Relaxed structures from a DFT study of Al(CH2CHCH2)(CH3) adsorbed on Al/Co-terminated CoAl(110)

They can include metastable forms and reference structures, such as a clean host or a free molecule. Learned potentials proposed many of the starting structures, and made any amorphous part.

A slab (Al33C4Co32H8), relaxed in rev-vdW-DF2 with the first 32 atoms held:
77
Lattice="9.8332 0 0 -3.2777 9.2708 0 0 0 22.5" pbc="T T F"
Al 0 0 6
Co 2.458 0 6
Al 4.917 0 6
Co 7.375 0 6
Co -0.819 2.318 6
Al 1.639 2.318 6
Co 4.097 2.318 6
Al 6.555 2.318 6
Al -1.639 4.635 6
Co 0.819 4.635 6
Al 3.278 4.635 6
Co 5.736 4.635 6
Co -2.458 6.953 6
Al 0 6.953 6
Co 2.458 6.953 6
Al 4.917 6.953 6
Co 0.819 1.159 8.007
Al 3.278 1.159 8.007
Co 5.736 1.159 8.007
Al 8.194 1.159 8.007
Al 0 3.477 8.007
Co 2.458 3.477 8.007
Al 4.917 3.477 8.007
Co 7.375 3.477 8.007
Co -0.819 5.794 8.007
Al 1.639 5.794 8.007
Co 4.097 5.794 8.007
Al 6.555 5.794 8.007
Al -1.639 8.112 8.007
Co 0.819 8.112 8.007
Al 3.278 8.112 8.007
Co 5.736 8.112 8.007
Al 0 0.004 9.987
Co 7.374 0.01 9.992
Co -0.822 2.33 10.014
Al 1.652 2.309 10.023
Co 4.107 2.317 9.992
Al 6.56 2.322 10.046
Co 0.798 4.639 10.019
Al 3.275 4.632 10
Co 5.738 4.624 10.004
Al 8.184 4.644 10.014
Co 2.452 6.945 9.999
Co -2.45 6.958 10.001
Al 4.901 6.963 10.018
Co -0.813 9.261 9.989
Al 1.646 9.265 10.007
Al -0.003 6.944 10.055
Co 5.735 1.123 11.945
Co 4.063 5.753 11.939
Co 0.86 8.126 11.947
Co 5.763 8.177 11.92
Co 0.82 1.122 11.951
Co 2.489 3.476 11.96
Co 7.402 3.558 12.039
Al 6.463 5.874 12.019
Al 3.288 1.147 12.091
Al 8.195 1.178 12.124
Al 0.046 3.458 12.072
Co -0.89 5.72 12.088
Al 1.627 5.78 12.129
Al -1.613 8.107 12.13
Al 3.312 8.094 12.132
Al 4.923 3.453 12.156
H 7.55 3.788 13.734
C -1.267 4.389 13.702
Al 1.446 2.398 13.961
C -1.502 5.793 14.008
H 7.298 6.077 14.271
C -0.199 3.617 14.47
H -0.786 6.288 14.674
H -0.707 2.875 15.116
H 0.345 4.326 15.12
H 3.094 1.182 15.537
C 2.22 1.835 15.681
H 1.479 1.283 16.282
H 2.546 2.709 16.269

A slab (Al33C4Co32H8), relaxed in rev-vdW-DF2 with the first 32 atoms held:
77
Lattice="9.8332 0 0 -3.2777 9.2708 0 0 0 22.5" pbc="T T F"
Al 0 0 6
Co 2.458 0 6
Al 4.917 0 6
Co 7.375 0 6
Co -0.819 2.318 6
Al 1.639 2.318 6
Co 4.097 2.318 6
Al 6.555 2.318 6
Al -1.639 4.635 6
Co 0.819 4.635 6
Al 3.278 4.635 6
Co 5.736 4.635 6
Co -2.458 6.953 6
Al 0 6.953 6
Co 2.458 6.953 6
Al 4.917 6.953 6
Co 0.819 1.159 8.007
Al 3.278 1.159 8.007
Co 5.736 1.159 8.007
Al 8.194 1.159 8.007
Al 0 3.477 8.007
Co 2.458 3.477 8.007
Al 4.917 3.477 8.007
Co 7.375 3.477 8.007
Co -0.819 5.794 8.007
Al 1.639 5.794 8.007
Co 4.097 5.794 8.007
Al 6.555 5.794 8.007
Al -1.639 8.112 8.007
Co 0.819 8.112 8.007
Al 3.278 8.112 8.007
Co 5.736 8.112 8.007
Co 7.359 0.01 10
Al 1.628 2.326 10.009
Co 4.113 2.303 10.011
Al 6.545 2.305 10.049
Co 8.999 2.326 9.989
Al -1.634 4.643 10.007
Co 0.814 4.643 10
Al 3.273 4.637 10.008
Co 5.745 4.622 9.992
Co -2.453 6.947 9.989
Al 4.924 6.942 10.004
Al 0.001 6.958 10.045
Co 2.437 6.968 10.003
Al -3.272 9.269 10
Co -0.792 9.262 10.002
Al 4.923 0.003 10.076
Co 0.818 1.151 11.917
Co 2.439 3.489 11.939
Co -0.844 5.776 11.946
Co 4.089 5.796 11.919
Co 5.749 8.097 11.927
Al 8.245 1.133 12.048
Co 7.378 3.483 11.957
Al 3.344 8.077 12.038
Al 3.216 1.19 12.059
Al 4.876 3.511 12.071
Al 1.649 5.798 12.111
Al -1.671 8.114 12.063
Co 0.824 8.124 12.128
Co 5.734 1.139 12.237
Al -0.011 3.459 12.16
Al 6.534 5.775 12.159
Al 6.783 2.577 13.946
C 0.891 8.997 14.031
C 0.935 7.566 14.103
C 5.367 0.582 14.241
H 3.22 0.199 14.329
H 0.039 7.052 14.463
H 1.863 7.112 14.477
H 6.197 0 14.676
H 5.093 1.37 14.968
C 7.085 2.791 15.871
H 7.875 3.539 16.034
H 7.4 1.847 16.344
H 6.178 3.139 16.391

A slab (Al33C4Co32H8), relaxed in rev-vdW-DF2 with the first 32 atoms held:
77
Lattice="9.8332 0 0 -3.2777 9.2708 0 0 0 22.5" pbc="T T F"
Al 0 0 6
Co 2.458 0 6
Al 4.917 0 6
Co 7.375 0 6
Co -0.819 2.318 6
Al 1.639 2.318 6
Co 4.097 2.318 6
Al 6.555 2.318 6
Al -1.639 4.635 6
Co 0.819 4.635 6
Al 3.278 4.635 6
Co 5.736 4.635 6
Co -2.458 6.953 6
Al 0 6.953 6
Co 2.458 6.953 6
Al 4.917 6.953 6
Co 0.819 1.159 8.007
Al 3.278 1.159 8.007
Co 5.736 1.159 8.007
Al 8.194 1.159 8.007
Al 0 3.477 8.007
Co 2.458 3.477 8.007
Al 4.917 3.477 8.007
Co 7.375 3.477 8.007
Co -0.819 5.794 8.007
Al 1.639 5.794 8.007
Co 4.097 5.794 8.007
Al 6.555 5.794 8.007
Al -1.639 8.112 8.007
Co 0.819 8.112 8.007
Al 3.278 8.112 8.007
Co 5.736 8.112 8.007
Al 0.004 0.005 10.004
Co 7.379 0.008 9.997
Al 1.648 2.305 10.017
Co 4.106 2.313 9.985
Al 6.556 2.321 10.039
Co 9 2.326 10.005
Co 0.812 4.638 10.008
Al 3.281 4.638 9.99
Co 5.739 4.633 10.009
Al 8.189 4.64 10.013
Co -2.447 6.947 10.014
Co 2.451 6.949 9.997
Al 4.904 6.966 10.024
Co -0.816 9.261 9.993
Al 1.646 9.263 10.007
Al -0.006 6.943 10.06
Co 5.737 1.123 11.94
Co 2.496 3.479 11.934
Co 4.061 5.749 11.935
Co 5.765 8.172 11.936
Co 0.827 1.152 11.971
Al 0.045 3.453 12.035
Co 7.405 3.527 12.025
Co 0.851 8.128 11.951
Al 3.291 1.154 12.094
Al 8.206 1.183 12.15
Al 4.911 3.45 12.128
Co -0.884 5.699 12.099
Al 1.62 5.777 12.128
Al 6.472 5.87 12.054
Al -1.616 8.123 12.135
Al 3.309 8.091 12.132
C 7.802 4.884 13.628
H 7.5 3.756 13.749
Al 1.524 2.559 13.982
C -0.663 5.121 14.081
H 7.037 5.473 14.179
H -0.518 6.076 14.599
C 0.15 3.99 14.659
H -0.492 3.375 15.319
H 0.934 4.437 15.3
H 3.042 1.005 15.401
C 2.262 1.749 15.622
H 1.465 1.241 16.19
H 2.702 2.518 16.278

A slab (Al33C4Co32H8), relaxed in rev-vdW-DF2 with the first 32 atoms held:
77
Lattice="9.8332 0 0 -3.2777 9.2708 0 0 0 22.5" pbc="T T F"
Al 0 0 6
Co 2.458 0 6
Al 4.917 0 6
Co 7.375 0 6
Co -0.819 2.318 6
Al 1.639 2.318 6
Co 4.097 2.318 6
Al 6.555 2.318 6
Al -1.639 4.635 6
Co 0.819 4.635 6
Al 3.278 4.635 6
Co 5.736 4.635 6
Co -2.458 6.953 6
Al 0 6.953 6
Co 2.458 6.953 6
Al 4.917 6.953 6
Co 0.819 1.159 8.007
Al 3.278 1.159 8.007
Co 5.736 1.159 8.007
Al 8.194 1.159 8.007
Al 0 3.477 8.007
Co 2.458 3.477 8.007
Al 4.917 3.477 8.007
Co 7.375 3.477 8.007
Co -0.819 5.794 8.007
Al 1.639 5.794 8.007
Co 4.097 5.794 8.007
Al 6.555 5.794 8.007
Al -1.639 8.112 8.007
Co 0.819 8.112 8.007
Al 3.278 8.112 8.007
Co 5.736 8.112 8.007
Al 4.904 0.012 10.024
Co -0.816 2.308 9.993
Al 1.646 2.31 10.008
Co 4.101 2.326 9.997
Al 6.559 2.322 10.003
Al -1.629 4.623 10.017
Co 0.829 4.631 9.985
Al 3.278 4.638 10.039
Co 5.723 4.644 10.005
Al 0.004 6.955 9.99
Co 2.461 6.951 10.009
Al 4.911 6.957 10.013
Co 7.367 6.956 10.008
Co -0.827 9.267 9.997
Co 4.109 9.265 10.014
Al 6.549 9.261 10.06
Co 5.765 1.219 11.936
Co 2.459 3.441 11.94
Co -0.782 5.797 11.934
Co 0.783 8.067 11.935
Co 0.851 1.175 11.951
Co 7.382 3.469 11.971
Co 4.127 5.845 12.025
Al 6.601 5.77 12.036
Al 3.309 1.137 12.132
Al 8.217 1.17 12.135
Al 0.013 3.471 12.094
Al 4.928 3.501 12.15
Al 1.633 5.768 12.128
Co 5.672 8.017 12.099
Al -1.658 8.095 12.128
Al 3.195 8.187 12.054
C 4.524 7.201 13.628
H 4.222 6.073 13.749
Al 8.078 4.873 13.982
C 5.892 7.437 14.081
H 3.76 7.791 14.179
H 6.039 8.392 14.599
C 6.705 6.305 14.658
H 6.062 5.69 15.318
H -2.343 6.751 15.299
H -0.232 3.326 15.403
C -1.021 4.061 15.622
H 8.016 3.542 16.181
H -0.593 4.83 16.287

A slab (Al33C4Co32H8), relaxed in rev-vdW-DF2 with the first 32 atoms held:
77
Lattice="9.8332 0 0 -3.2777 9.2708 0 0 0 22.5" pbc="T T F"
Al 0 0 6
Co 2.458 0 6
Al 4.917 0 6
Co 7.375 0 6
Co -0.819 2.318 6
Al 1.639 2.318 6
Co 4.097 2.318 6
Al 6.555 2.318 6
Al -1.639 4.635 6
Co 0.819 4.635 6
Al 3.278 4.635 6
Co 5.736 4.635 6
Co -2.458 6.953 6
Al 0 6.953 6
Co 2.458 6.953 6
Al 4.917 6.953 6
Co 0.819 1.159 8.007
Al 3.278 1.159 8.007
Co 5.736 1.159 8.007
Al 8.194 1.159 8.007
Al 0 3.477 8.007
Co 2.458 3.477 8.007
Al 4.917 3.477 8.007
Co 7.375 3.477 8.007
Co -0.819 5.794 8.007
Al 1.639 5.794 8.007
Co 4.097 5.794 8.007
Al 6.555 5.794 8.007
Al -1.639 8.112 8.007
Co 0.819 8.112 8.007
Al 3.278 8.112 8.007
Co 5.736 8.112 8.007
Co 2.451 0.014 10.002
Co -0.807 2.308 9.998
Al 1.637 2.322 10.024
Co 4.084 2.318 10.005
Al 6.557 2.316 10.002
Co 0.827 4.633 10.002
Co 5.72 4.64 9.992
Al 8.178 4.645 10.013
Co 2.468 6.939 9.991
Al -0.003 6.958 9.999
Al 4.919 6.959 10.011
Co 7.365 6.964 10
Al 1.654 9.258 10.016
Co 4.108 9.268 10.002
Al 0.006 0.009 10.052
Al 3.266 4.616 10.06
Co 5.773 1.173 11.932
Co 7.349 3.457 11.925
Co -0.825 5.84 11.93
Co 0.794 8.085 11.924
Al -0.092 3.553 12.031
Co 4.103 5.808 11.976
Co 5.721 8.096 11.955
Al 3.371 1.111 12.059
Al 8.211 1.162 12.137
Co 0.852 1.253 12.052
Co 2.394 3.388 12.124
Al 4.919 3.487 12.1
Al 1.644 5.796 12.105
Al 6.549 5.766 12.137
Al -1.649 8.133 12.118
Al 3.244 8.101 12.135
C 2.028 2.067 13.677
H 1.006 1.498 13.774
H 2.798 1.459 14.197
C 1.96 3.428 14.182
Al 3.967 5.639 14.283
H 0.948 3.807 14.385
C 3.005 4.024 15.057
H 3.835 3.308 15.223
H 5.458 7.506 15.305
C 4.702 6.809 15.696
H 2.592 4.297 16.044
H 3.889 7.413 16.137
H 5.152 6.226 16.517
